Computed properties of K2Tl3 (I4/mmm)

K2Tl3 was built from Cs2In3 (I4/mmm; itself a constructed crystal) by replacing Cs by K, then replacing In by Tl.

Method
Our DFT code relaxed the cell in r2SCAN, with our DFT code's soft PAW datasets, plane waves to 500 eV, Gaussian smearing of 0.1 eV. A copy was also relaxed with the hybrid HISS+SOC (our DFT code).

Computing times, on virtual CPUs of a shared AMD EPYC server
Method | k-points | One run
r2SCAN (our DFT code) | 5×5×5 | 62 s on 1 CPU
r2SCAN (VASP) | 5×5×5 | not given
r2SCAN+D3(BJ)-ATM (our DFT code) | 5×5×5 | 35 s on 1 CPU
HISS+SOC (our DFT code) | 5×5×5 | 6 min on 16 CPUs
One run is the wall time to compute the 10-atom cell from scratch, at fixed geometry with those k-points, plus any analysis of its bands, orbitals and charges, which differs between methods.

A machine-learned potential finds that this structure, once disturbed, distorts and gains at least 22 meV per atom. HISS+SOC tends to make a metal's bands too wide and its moments too large, so a GGA is often nearer to measurement. HISS is a doubly range-separated hybrid on PBE, with exact exchange only at middle range. The density of states is a broadened average over interpolated bands, and can be 20% or more from the value at the Fermi level itself.

Properties
Method | Formation energy (eV/atom) | Volume per atom (Å³) | Density of states at E_F (states/eV per atom)
r2SCAN | −0.117 | 38.63 | 0.20
HISS+SOC | n/a | 38.08 | 0.10

It has no band gap in r2SCAN, and the states at the Fermi level are mainly Tl p. It has none in HISS+SOC either. With 7×7×7 k-points in place of 5×5×5, r2SCAN gives a density of states at E_F of 0.25 states/eV per atom. The machine-learned potential PET-OMat-S disagrees on the volume per atom, giving 41.65 Å³. PBEsol+SOC in our DFT code has no result, as its electronic state failed the program's own checks.

Stability
At 0 K, the machine-learned potential PET-OMat-S finds it unstable, with imaginary vibration at the zone centre (down to 30i cm⁻¹).

Structure
The crystal is tetragonal (I4/mmm). Its primitive cell in JSON:
{"lattice_angstrom": [[0.0, -7.1252, 0.0], [-7.1252, 0.0, 0.0], [3.5626, -3.5626, -7.609]], "species": ["Tl", "Tl", "Tl", "Tl", "Tl", "Tl", "K", "K", "K", "K"], "fractional": [[0.1625, 0.8375, 0.675], [0.8375, 0.1625, 0.325], [0.0, 0.7053, 0.0], [0.0, 0.2947, 0.0], [0.7053, 0.0, 0.0], [0.2947, 0.0, 0.0], [0.75, 0.75, 0.5], [0.25, 0.25, 0.5], [0.392, 0.608, 0.216], [0.608, 0.392, 0.784]]}